Relaxed structures: F-43m ZnSe(110) on Pnma La2TiO5(001)

2 cells of ZnSe(110) on 1 of La2TiO5(001), with [1-10] along [010]; the film is strained by −1.8% and −2.6% in the plane and +1.8% along its normal. The learned potential PET-MAD placed the film on the substrate, for up to three pairs of terminations. DFT then relaxed up to 6 Å on each side of the interface, with the rest of the substrate held and the rest of the film rigid, and the same atoms of each slab alone.

The interface (16 La, 40 O, 20 Se, 8 Ti and 20 Zn atoms), relaxed in r2SCAN+rVV10:
104
Lattice="3.9194 0 0 0 10.9959 0 0 0 56" pbc="T T F"
O 2.942 2.511 7.148
La 0.976 3.834 7.372
O 2.947 8.784 7.715
O 2.945 5.235 8.011
Ti 0.974 8.959 8.143
O 0.979 10.551 8.85
La 2.939 1.129 9.052
O 0.978 2.503 9.278
O 0.983 7.912 9.578
La 2.944 6.413 9.879
O 0.984 5.174 10.665
Ti 0.994 3.421 10.949
O 2.937 2.94 10.966
O 2.939 10.926 11.216
La 0.98 9.537 11.64
O 2.94 8.006 11.954
O 0.98 3.003 12.738
La 2.939 1.494 13.043
O 0.98 0.092 13.511
Ti 2.939 7.625 13.802
O 0.98 8.112 13.764
O 2.939 5.906 14.281
La 0.98 4.445 14.789
O 2.939 3.089 14.951
O 2.939 8.587 15.432
La 0.98 9.943 15.595
O 2.939 0.408 16.102
Ti 2.939 2.127 16.581
O 0.98 2.614 16.619
O 0.98 5.59 16.873
La 2.939 6.992 17.34
O 0.98 8.501 17.646
O 2.939 2.495 18.427
La 0.98 4.004 18.732
O 2.939 5.406 19.2
O 2.939 8.382 19.453
Ti 0.98 8.868 19.491
O 0.98 10.588 19.97
La 2.939 1.053 20.478
O 0.98 2.409 20.64
O 0.98 7.906 21.121
La 2.939 6.551 21.284
O 0.98 5.09 21.791
O 2.939 2.884 22.308
Ti 0.98 3.371 22.27
O 2.939 10.904 22.562
La 0.98 9.502 23.029
O 2.939 7.993 23.335
O 0.98 2.966 24.132
La 2.94 1.444 24.48
O 0.98 0.057 24.853
Ti 2.953 7.57 25.117
O 0.979 8.05 25.108
O 2.944 5.801 25.354
La 0.983 4.558 26.098
O 2.942 3.117 26.691
O 2.939 8.544 26.751
La 0.98 9.858 26.974
O 2.94 0.519 27.091
O 0.98 5.869 27.834
Ti 2.942 1.966 28.072
O 0.98 2.183 28.599
La 2.939 6.985 28.629
O 0.98 8.406 28.887
Se 2.938 10.822 30.33
Zn 0.979 3.132 30.425
Se 2.938 4.521 30.435
Zn 0.979 9.409 30.518
Se 0.978 7.589 32.271
Zn 2.937 6.078 32.367
Zn 2.938 0.664 32.59
Se 0.978 2.041 32.595
Zn 0.977 8.801 34.429
Zn 0.978 3.455 34.526
Se 2.937 4.867 34.471
Se 2.937 10.215 34.514
Zn 2.937 0.642 36.518
Se 0.978 2.051 36.518
Zn 2.937 6.14 36.518
Se 0.978 7.549 36.518
Zn 0.977 3.391 38.549
Se 2.937 4.8 38.549
Zn 0.977 8.889 38.549
Se 2.937 10.298 38.549
Zn 2.937 0.642 40.581
Se 0.978 2.051 40.581
Zn 2.937 6.14 40.581
Se 0.978 7.549 40.581
Zn 0.977 3.391 42.613
Se 2.937 4.8 42.613
Zn 0.977 8.889 42.613
Se 2.937 10.298 42.613
Zn 2.939 0.655 44.612
Zn 2.939 6.153 44.612
Se 0.978 2.073 44.665
Se 0.978 7.571 44.665
Se 2.937 4.795 46.637
Se 2.937 10.293 46.637
Zn 0.979 3.37 46.764
Zn 0.979 8.868 46.764
Zn 2.933 1.054 48.234
Zn 2.933 6.552 48.234
Se 0.975 2.193 48.887
Se 0.975 7.691 48.887

The strained slab of F-43m ZnSe(110) alone (20 Se and 20 Zn atoms), relaxed in r2SCAN+rVV10:
40
Lattice="3.9194 0 0 0 10.9959 0 0 0 32" pbc="T T F"
Se 2.933 4.939 6.677
Se 2.932 10.44 6.678
Zn 0.972 3.806 7.334
Zn 0.97 9.306 7.332
Zn 2.937 0.623 8.8
Zn 2.935 6.12 8.799
Se 0.978 2.047 8.932
Se 0.975 7.545 8.929
Se 2.938 4.824 10.901
Se 2.937 10.32 10.9
Zn 0.979 3.408 10.954
Zn 0.978 8.903 10.952
Zn 2.937 0.642 12.954
Se 0.978 2.051 12.954
Zn 2.937 6.14 12.954
Se 0.978 7.549 12.954
Zn 0.978 3.391 14.985
Se 2.937 4.8 14.985
Zn 0.978 8.889 14.985
Se 2.937 10.298 14.985
Zn 2.937 0.642 17.017
Se 0.978 2.051 17.017
Zn 2.937 6.14 17.017
Se 0.978 7.549 17.017
Zn 0.978 3.391 19.049
Se 2.937 4.8 19.049
Zn 0.978 8.889 19.049
Se 2.937 10.298 19.049
Zn 2.939 0.655 21.048
Zn 2.939 6.153 21.048
Se 0.978 2.073 21.101
Se 0.978 7.571 21.101
Se 2.937 4.795 23.073
Se 2.937 10.293 23.073
Zn 0.979 3.37 23.2
Zn 0.979 8.868 23.2
Zn 2.933 1.054 24.67
Zn 2.933 6.552 24.67
Se 0.975 2.193 25.323
Se 0.975 7.691 25.323

The interface (16 La, 40 O, 20 Se, 8 Ti and 20 Zn atoms), relaxed in r2SCAN+rVV10:
104
Lattice="3.9194 0 0 0 10.9959 0 0 0 57.6" pbc="T T F"
La 2.939 7.465 6.752
O 0.976 6.422 7.092
O 0.981 9.132 7.254
O 2.94 8.225 8.982
Ti 0.977 8.872 9.018
O 0.979 10.458 9.846
La 2.939 1.049 10.059
O 0.979 2.314 10.168
O 0.981 7.804 10.699
La 2.941 6.545 10.875
O 0.983 5.094 11.431
Ti 0.985 3.352 11.733
O 2.938 2.851 11.802
O 2.939 10.923 12.059
La 0.98 9.512 12.456
O 2.939 7.957 12.797
O 0.98 3.003 13.593
La 2.939 1.494 13.898
O 0.98 0.092 14.366
O 0.98 8.112 14.619
Ti 2.939 7.625 14.657
O 2.939 5.906 15.136
La 0.98 4.445 15.644
O 2.939 3.089 15.806
O 2.939 8.587 16.287
La 0.98 9.943 16.45
O 2.939 0.408 16.957
Ti 2.939 2.127 17.436
O 0.98 2.614 17.474
O 0.98 5.59 17.728
La 2.939 6.992 18.195
O 0.98 8.501 18.501
O 2.939 2.495 19.282
La 0.98 4.004 19.587
O 2.939 5.406 20.055
O 2.939 8.382 20.308
Ti 0.98 8.868 20.346
O 0.98 10.588 20.825
La 2.939 1.053 21.333
O 0.98 2.409 21.495
O 0.98 7.906 21.976
La 2.939 6.551 22.139
O 0.98 5.09 22.646
Ti 0.98 3.371 23.125
O 2.939 2.884 23.163
O 2.939 10.904 23.417
La 0.98 9.502 23.884
O 2.939 7.993 24.19
O 0.98 3.044 24.979
La 2.939 1.483 25.279
O 0.98 0.076 25.734
Ti 2.938 7.635 26.045
O 0.98 8.104 25.996
O 2.939 5.87 26.32
La 0.978 4.492 26.922
O 2.939 3.11 27.019
O 2.94 8.691 27.618
La 0.98 9.962 27.744
O 2.939 0.553 28.143
Ti 2.937 2.257 28.688
O 0.98 2.584 28.707
O 2.943 4.57 29.339
La 0.97 3.997 30.56
O 2.941 2.411 30.677
Zn 2.977 1.154 32.071
Se 1.017 10.826 32.241
Se 1.084 6.346 32.528
Zn 3.046 7.462 33.168
Se 3.024 3.195 34.186
Zn 1.066 4.636 34.408
Zn 1.042 10.373 34.58
Se 3.003 8.987 34.895
Zn 3.021 2.148 36.434
Se 1.053 5.975 36.489
Se 1.06 0.73 36.581
Zn 3.012 7.375 36.679
Se 3.017 3.357 38.584
Zn 1.057 4.766 38.584
Se 3.017 8.855 38.584
Zn 1.057 10.264 38.584
Se 1.057 0.608 40.616
Zn 3.017 2.017 40.616
Se 1.057 6.106 40.616
Zn 3.017 7.515 40.616
Se 3.017 3.357 42.648
Zn 1.057 4.766 42.648
Se 3.017 8.855 42.648
Zn 1.057 10.264 42.648
Se 1.057 0.608 44.679
Zn 3.017 2.017 44.679
Se 1.057 6.106 44.679
Zn 3.017 7.515 44.679
Se 3.018 3.335 46.732
Zn 1.059 4.753 46.679
Se 3.018 8.833 46.732
Zn 1.059 10.251 46.679
Se 1.057 0.613 48.703
Se 1.057 6.111 48.703
Zn 3.018 2.038 48.831
Zn 3.018 7.536 48.831
Zn 1.053 4.354 50.301
Zn 1.053 9.852 50.301
Se 3.015 3.216 50.953
Se 3.015 8.713 50.953

The interface (16 La, 40 O, 20 Se, 8 Ti and 20 Zn atoms), relaxed in r2SCAN+rVV10:
104
Lattice="3.9194 0 0 0 10.9959 0 0 0 57.6" pbc="T T F"
La 2.944 6.976 6.959
O 0.983 8.088 7.046
O 2.899 5.631 8.531
O 2.946 8.518 8.739
Ti 0.978 8.883 8.865
O 0.982 10.592 9.3
La 2.939 1.161 9.888
O 0.978 2.38 10.066
O 0.983 7.931 10.438
La 2.94 6.422 10.655
O 0.98 5.184 11.436
Ti 0.984 3.417 11.631
O 2.939 2.945 11.679
O 2.939 10.953 11.858
La 0.98 9.495 12.366
O 2.94 8.036 12.689
O 0.98 3.003 13.455
La 2.939 1.494 13.76
O 0.98 0.092 14.228
Ti 2.939 7.625 14.519
O 0.98 8.112 14.481
O 2.939 5.906 14.998
La 0.98 4.445 15.506
O 2.939 3.089 15.668
O 2.939 8.587 16.149
La 0.98 9.943 16.311
O 2.939 0.408 16.819
Ti 2.939 2.127 17.298
O 0.98 2.614 17.336
O 0.98 5.59 17.59
La 2.939 6.992 18.057
O 0.98 8.501 18.363
O 2.939 2.495 19.144
La 0.98 4.004 19.449
O 2.939 5.406 19.917
O 2.939 8.382 20.17
Ti 0.98 8.868 20.208
O 0.98 10.588 20.687
La 2.939 1.053 21.195
O 0.98 2.409 21.357
O 0.98 7.906 21.838
La 2.939 6.551 22.001
O 0.98 5.09 22.508
O 2.939 2.884 23.025
Ti 0.98 3.371 22.987
O 2.939 10.904 23.279
La 0.98 9.502 23.746
O 2.939 7.993 24.052
O 0.98 2.956 24.823
La 2.939 1.487 25.141
O 0.98 0.054 25.623
O 0.98 8.062 25.838
Ti 2.938 7.594 25.88
O 2.94 5.818 26.056
La 0.98 4.568 26.764
O 2.937 3.075 27.071
O 2.939 8.636 27.456
La 0.979 9.865 27.596
O 2.937 0.431 28.147
Ti 2.937 2.129 28.629
O 0.974 2.459 28.796
O 1.021 5.403 28.852
O 2.933 2.935 30.528
La 0.976 4.214 30.506
Se 0.957 0.513 32.139
Zn 2.917 1.858 32.152
Se 0.918 6.743 32.344
Zn 2.877 7.853 33.002
Se 2.893 3.681 34.092
Zn 0.931 5.142 34.26
Zn 0.942 10.834 34.409
Se 2.901 9.43 34.692
Zn 2.894 2.571 36.316
Se 0.934 1.161 36.439
Se 0.939 6.446 36.356
Zn 2.899 7.857 36.511
Se 2.896 3.811 38.44
Zn 0.936 5.22 38.44
Se 2.896 9.309 38.44
Zn 0.936 10.718 38.44
Se 0.936 1.062 40.472
Zn 2.895 2.471 40.472
Se 0.936 6.56 40.472
Zn 2.895 7.969 40.472
Se 2.896 3.811 42.504
Zn 0.936 5.22 42.504
Se 2.896 9.309 42.504
Zn 0.936 10.718 42.504
Se 0.936 1.062 44.536
Zn 2.895 2.471 44.536
Se 0.936 6.56 44.536
Zn 2.895 7.969 44.536
Zn 0.937 5.206 46.535
Zn 0.937 10.704 46.535
Se 2.896 3.789 46.588
Se 2.896 9.287 46.588
Se 0.936 1.067 48.56
Se 0.936 6.565 48.56
Zn 2.897 2.492 48.687
Zn 2.897 7.99 48.687
Zn 0.932 4.808 50.157
Zn 0.932 10.306 50.157
Se 2.893 3.669 50.81
Se 2.893 9.167 50.81
